Relaxed structures: Sc2Ta3C4

Films of Sc2Ta3C4 with (001) faces were cut to different thicknesses. Each has the bulk's composition, and bare surfaces. Indices refer to the conventional cell of the ordered crystal (C2/m). The in-plane lattice was held at the bulk's, and all atoms relaxed.

Sc2Ta3C4 (C2/m), relaxed in PBEsol:
{"group": "C2/m", "cell": {"a": 10.462, "b": 3.145, "c": 7.827, "beta": 118.87}, "sites": [["C", "4i", 0.1036, 0.5, 0.9041], ["C", "4i", 0.2022, 0, 0.2936], ["Sc", "4i", 0.1038, 0.5, 0.3942], ["Ta", "2a", 0, 0, 0], ["Ta", "4i", 0.2097, 0, 0.8152]]}

The (001) surface of Sc2Ta3C4 (C2/m), 6.9 Å film, relaxed in r2SCAN:
9
Lattice="3.1648 0 0 -1.5824 5.2633 0 0 0 18.404" pbc="T T F"
Sc 1.582 3.406 6.558
C 0 4.8 7.162
Ta 0 0.872 7.923
C 1.582 2.341 8.547
Ta 0 3.803 9.202
C 0 0.002 9.857
Ta 1.582 1.47 10.481
C 0 2.806 11.242
Sc 1.582 4.2 11.846

The (001) surface of Sc2Ta3C4 (C2/m), 6.9 Å film, relaxed in PBEsol:
9
Lattice="3.1449 0 0 -1.5724 5.2311 0 0 0 18.404" pbc="T T F"
Sc 1.572 3.383 6.575
C 0 4.767 7.165
Ta 0 0.863 7.934
C 1.572 2.33 8.542
Ta 0 3.78 9.202
C 1.572 5.229 9.862
Ta 1.572 1.465 10.47
C 0 2.792 11.239
Sc 1.572 4.177 11.829

The (001) surface of Sc2Ta3C4 (C2/m), 13.7 Å film, relaxed in r2SCAN:
18
Lattice="3.1648 0 0 -1.5824 5.2633 0 0 0 25.258" pbc="T T F"
Sc 1.582 3.418 6.546
C 0 4.808 7.14
Ta 0 0.885 7.887
C 1.582 2.354 8.508
Ta 0 3.778 9.207
C 0 0.01 9.819
Ta 1.582 1.456 10.439
C 0 2.796 11.198
Sc 1.582 4.214 11.912
Sc 0 1.932 13.346
C 1.582 3.35 14.06
Ta 0 4.69 14.819
C 0 0.872 15.439
Ta 1.582 2.368 16.051
C 0 3.791 16.75
Ta 1.582 5.26 17.371
C 1.582 1.338 18.118
Sc 0 2.728 18.712

The (001) surface of Sc2Ta3C4 (C2/m), 13.7 Å film, relaxed in PBEsol:
18
Lattice="3.1449 0 0 -1.5724 5.2311 0 0 0 25.258" pbc="T T F"
Sc 1.572 3.39 6.586
C 0 4.771 7.171
Ta 0 0.875 7.927
C 1.572 2.337 8.533
Ta 0 3.752 9.229
C 0 0.003 9.848
Ta 1.572 1.442 10.463
C 0 2.78 11.216
Sc 1.572 4.188 11.917
Sc 0 1.92 13.341
C 1.572 3.328 14.042
Ta 0 4.666 14.795
C 0 0.874 15.41
Ta 1.572 2.356 16.029
C 0 3.771 16.725
Ta 0 0.002 17.331
C 1.572 1.337 18.088
Sc 0 2.718 18.672

The (001) surface of Sc2Ta3C4 (C2/m), 20.6 Å film, relaxed in r2SCAN:
27
Lattice="3.1648 0 0 -1.5824 5.2633 0 0 0 32.1121" pbc="T T F"
Sc 1.582 3.419 6.518
C 0 4.81 7.114
Ta 0 0.887 7.86
C 1.582 2.357 8.481
Ta 0 3.781 9.179
C 0 0.013 9.79
Ta 1.582 1.459 10.412
C 0 2.798 11.174
Sc 1.582 4.217 11.879
Sc 0 1.941 13.331
C 1.582 3.362 14.037
Ta 0 4.693 14.785
C 0 0.886 15.397
Ta 1.582 2.343 16.056
C 0 3.799 16.715
Ta 1.582 5.256 17.327
C 1.582 1.323 18.076
Sc 0 2.745 18.782
Sc 1.582 0.468 20.233
C 0 1.888 20.939
Ta 1.582 3.226 21.7
C 0 4.672 22.322
Ta 0 0.905 22.933
C 1.582 2.328 23.631
Ta 0 3.799 24.252
C 1.582 5.139 24.998
Sc 1.582 1.266 25.594

The (001) surface of Sc2Ta3C4 (C2/m), 20.6 Å film, relaxed in PBEsol:
27
Lattice="3.1449 0 0 -1.5724 5.2311 0 0 0 32.1121" pbc="T T F"
Sc 1.572 3.384 6.585
C 0 4.767 7.17
Ta 0 0.87 7.925
C 1.572 2.334 8.533
Ta 0 3.749 9.228
C 0 0 9.844
Ta 1.572 1.441 10.463
C 0 2.777 11.219
Sc 1.572 4.188 11.911
Sc 0 1.925 13.35
C 1.572 3.335 14.046
Ta 0 4.668 14.79
C 0 0.882 15.396
Ta 1.572 2.328 16.056
C 0 3.775 16.716
Ta 1.572 5.22 17.322
C 1.572 1.322 18.066
Sc 0 2.731 18.762
Sc 1.572 0.469 20.201
C 0 1.879 20.894
Ta 1.572 3.216 21.649
C 0 4.656 22.268
Ta 0 0.908 22.884
C 1.572 2.322 23.579
Ta 0 3.786 24.187
C 1.572 5.121 24.942
Sc 1.572 1.272 25.527
